Relaxed crystal structures

AcHg2In (Fm-3m), relaxed in r2SCAN:
{"group": "Fm-3m", "cell": {"a": 7.63}, "sites": [["Ac", "4a", 0, 0, 0], ["Hg", "8c", 0.25, 0.25, 0.25], ["In", "4b", 0.5, 0.5, 0.5]]}
